Relaxed structures from a DFT study of an N vacancy near the interface of SiO2 on GaN(1-100)

They can include metastable forms and reference structures, such as a clean host or a free molecule. Learned potentials proposed many of the starting structures, and made any amorphous part.

A reaction's end (Ga80H5N79O70Si35, charge +2), relaxed in HSE06:
269
Lattice="12.7344 0 0 0 10.3688 0 -0.7418 0.9081 25.2844" pbc="T T T"
N 10.886 4.698 0.419
Ga 10.901 2.725 0.579
N 4.572 4.836 0.63
Ga 10.928 7.932 0.631
Ga 1.39 8.042 0.595
N 10.851 9.885 0.632
N 1.462 10.031 0.593
Ga 1.401 2.793 0.665
N 7.708 4.61 0.696
N 1.392 4.745 0.66
Ga 7.734 8.016 0.677
Ga 4.592 2.879 0.787
Ga 4.55 8.058 0.79
N 4.621 10.011 0.819
Ga 7.729 2.695 0.922
N 7.696 9.983 0.894
Ga 12.477 5.423 1.448
Ga 12.517 0.237 1.469
Ga 9.331 5.362 1.528
N 12.509 2.186 1.562
Ga 6.168 5.426 1.638
Ga 2.965 5.48 1.574
N 9.337 7.31 1.614
N 12.543 7.374 1.576
Ga 9.345 0.21 1.699
Ga 2.985 0.282 1.67
N 2.979 2.232 1.671
N 9.4 2.154 1.715
N 2.919 7.42 1.663
N 6.158 7.369 1.677
Ga 6.148 0.267 1.817
N 6.112 2.205 1.823
N 12.499 4.787 3.338
Ga 12.506 2.825 3.39
N 2.97 4.813 3.425
N 9.339 4.776 3.412
Ga 9.341 7.973 3.439
Ga 12.523 8.009 3.396
N 12.522 9.974 3.364
Ga 9.366 2.824 3.5
Ga 2.966 2.858 3.479
N 6.153 4.804 3.489
Ga 2.943 8.028 3.476
Ga 6.161 8.003 3.502
N 9.347 9.931 3.514
N 2.965 9.986 3.49
Ga 6.15 2.856 3.587
N 6.15 9.952 3.602
Ga 10.957 0.229 4.35
Ga 1.349 0.256 4.335
Ga 1.347 5.431 4.304
Ga 10.937 5.422 4.316
Ga 7.77 0.232 4.434
Ga 4.541 0.255 4.428
N 1.354 2.21 4.367
N 4.535 2.207 4.447
N 7.773 2.191 4.445
N 10.958 2.183 4.399
Ga 4.548 5.447 4.374
Ga 7.765 5.426 4.375
N 1.352 7.382 4.385
N 4.541 7.393 4.411
N 7.76 7.371 4.422
N 10.947 7.372 4.369
Ga 1.359 2.844 6.187
Ga 10.932 2.835 6.209
Ga 4.556 2.852 6.247
N 1.36 4.798 6.175
N 4.56 4.805 6.229
N 7.757 4.797 6.235
N 10.925 4.79 6.186
Ga 1.364 8.028 6.193
Ga 4.558 8.031 6.231
Ga 7.755 8.017 6.247
Ga 10.931 8.018 6.191
N 1.365 9.984 6.199
N 10.941 9.971 6.213
Ga 7.765 2.842 6.253
N 4.55 9.98 6.263
N 7.759 9.97 6.275
N 2.947 2.208 7.14
N 12.517 2.199 7.148
Ga 2.951 5.448 7.086
Ga 6.16 5.439 7.137
Ga 9.353 5.43 7.138
Ga 12.507 5.436 7.091
N 12.52 7.387 7.14
Ga 2.953 10.621 7.109
Ga 6.153 10.623 7.138
Ga 9.36 10.617 7.141
Ga 12.517 10.613 7.109
N 6.159 2.211 7.164
N 9.356 2.203 7.182
N 2.951 7.399 7.151
N 6.139 7.391 7.177
N 9.365 7.384 7.164
Ga -0.244 2.879 8.943
Ga 2.977 2.893 8.93
N 2.949 4.847 8.949
Ga 9.342 2.85 9.005
Ga 6.167 2.864 8.976
N -0.229 4.831 8.965
N 6.159 4.821 9.001
N 9.353 4.804 9.001
Ga -0.14 7.979 8.967
Ga 2.895 8.002 8.983
Ga 6.13 8.035 8.998
Ga 9.378 8.03 8.98
N -0.186 9.956 8.989
N 2.943 9.968 8.983
N 6.14 9.983 8.978
N 9.363 9.985 8.996
Ga 1.385 0.353 9.753
N 1.371 2.25 9.841
Ga 1.357 5.557 9.818
N 4.555 2.216 9.863
N 7.74 2.233 9.948
N 10.945 2.21 9.936
Ga 7.766 5.427 9.929
Ga 10.927 5.431 9.941
Ga 4.548 5.472 9.869
N 7.761 7.383 9.874
Ga 4.557 10.62 9.873
Ga 7.737 10.644 9.856
Ga 10.951 10.617 9.895
N 4.475 7.426 9.999
N 11.008 7.39 9.961
H 1.179 9.047 11.044
Ga 1.383 2.951 11.606
Ga 4.565 2.895 11.654
N 1.362 4.943 11.659
N 4.538 4.856 11.688
Ga 7.778 8.051 11.656
N 1.343 9.802 11.725
N 4.549 9.99 11.712
N 7.719 9.998 11.66
N 10.952 9.954 11.744
Ga 7.718 2.871 11.799
Ga 10.943 2.876 11.76
N 7.785 4.813 11.804
N 10.908 4.82 11.804
Ga 10.989 8 11.791
Ga 4.57 8.06 11.86
N 2.939 2.243 12.496
N -0.129 2.142 12.585
N 9.346 2.179 12.624
N 6.233 7.366 12.63
Ga 9.305 10.624 12.56
N 6.094 2.176 12.715
Ga 6.146 5.405 12.658
Ga 2.964 5.473 12.659
N 9.345 7.464 12.68
Ga -0.258 10.581 12.667
Ga 6.164 10.587 12.663
Ga 3.053 10.682 12.65
Ga -0.213 5.365 12.75
Ga 9.338 5.467 12.831
N -0.267 7.28 13.041
Ga 1.444 8.343 13.132
N 3.13 7.411 13.307
H 9.372 2.431 13.613
H 2.666 10.117 14.041
O 2.818 4.461 14.123
Si 0.058 2.722 14.243
Si 2.886 2.883 14.156
O -0.184 4.293 14.223
O 5.943 4.437 14.176
O 0.123 9.429 14.204
O 6.051 9.57 14.173
O 9.156 9.857 14.168
Si 5.758 2.865 14.331
Si 6.378 8.012 14.275
Si 9.202 8.268 14.264
O 9.439 5.133 14.612
Si 12.098 7.985 14.636
O 1.53 2.264 14.771
O 4.264 2.353 14.775
O 7.836 7.684 14.899
O 11.714 1.805 15.016
O 5.304 7.081 15.037
Si 3.736 7.447 15.051
O 10.563 7.936 15.054
O 6.657 2.191 15.443
O 3.718 8.918 15.746
O 0.122 7.29 15.845
O 2.928 6.401 15.953
Si 9.355 4.695 16.164
O 10.335 3.439 16.409
Si 11.338 2.22 16.549
O 7.891 4.15 16.54
Si 7.256 2.712 16.856
O 8.219 1.475 17.145
O 10.734 0.956 17.33
O -0.04 2.71 17.25
O 9.72 5.794 17.281
Si 3.916 9.185 17.364
Si 0.122 7.546 17.48
Si 2.834 6.401 17.593
O 0.449 9.124 17.57
O 2.803 10.311 17.681
O 1.28 6.556 18.006
O 3.647 7.727 18.027
O 5.309 9.641 18.046
O 6.276 2.939 18.095
Si 9.348 1.047 18.177
O 3.483 5.096 18.258
O 11.502 7.279 18.273
Si 1.444 9.987 18.504
Si 10.134 6.508 18.669
Si 0.416 2.504 18.792
O 9.006 10.007 18.796
O 0.768 0.956 19.032
O 1.667 3.435 19.024
O 8.94 7.491 19.113
O 9.471 2.232 19.267
O 4.154 2.775 19.444
Si 3.104 3.984 19.391
Si 5.741 2.537 19.562
O 1.842 9.017 19.699
Si 5.649 9.831 19.653
O 11.973 2.948 19.779
Si 8.561 8.874 19.841
O 6.06 1.001 19.886
O 10.432 5.583 19.973
O 6.952 8.951 20.072
Si 10.61 2.379 20.415
O 4.324 9.521 20.548
O 6.406 3.398 20.76
O 10.897 0.889 20.927
O 3.063 4.629 20.858
O 3.28 7.193 20.897
Si 2.92 8.747 20.857
O 8.15 5.32 21.168
O 5.437 5.773 21.218
O 9.447 9.07 21.194
Si 9.745 5.047 21.348
O 10.063 3.461 21.472
Si 3.843 5.851 21.538
Si 6.676 4.777 21.552
O 12.069 8.975 21.77
Si 10.725 9.897 21.779
O 2.069 9.123 22.162
O 10.332 5.718 22.73
Si 0.585 9.272 22.792
O 3.466 5.789 23.119
O 0.318 10.858 23.111
O 6.688 4.684 23.174
O 10.524 10.423 23.287
O 2.63 0.891 23.841
O 8.211 11.034 23.819
O 5.427 11.068 23.882
O 8.265 6.609 23.955
Si 9.869 6.453 24.104
O 5.622 6.823 24.133
Si 1.096 1.284 24.248
Si 6.892 5.861 24.25
O 0.543 8.415 24.154
Si 9.743 1.03 24.268
O 10.089 2.591 24.359
O 0.782 2.843 24.356
Si 4.033 6.621 24.366
O 10.443 7.908 24.364
H 7.034 8.73 24.448
Si 6.86 1.164 24.531
Si 4.032 1.301 24.49
O 4.08 2.893 24.538
O 3.468 8.096 24.52
O 6.956 2.735 24.651
H 0.683 5.992 24.979
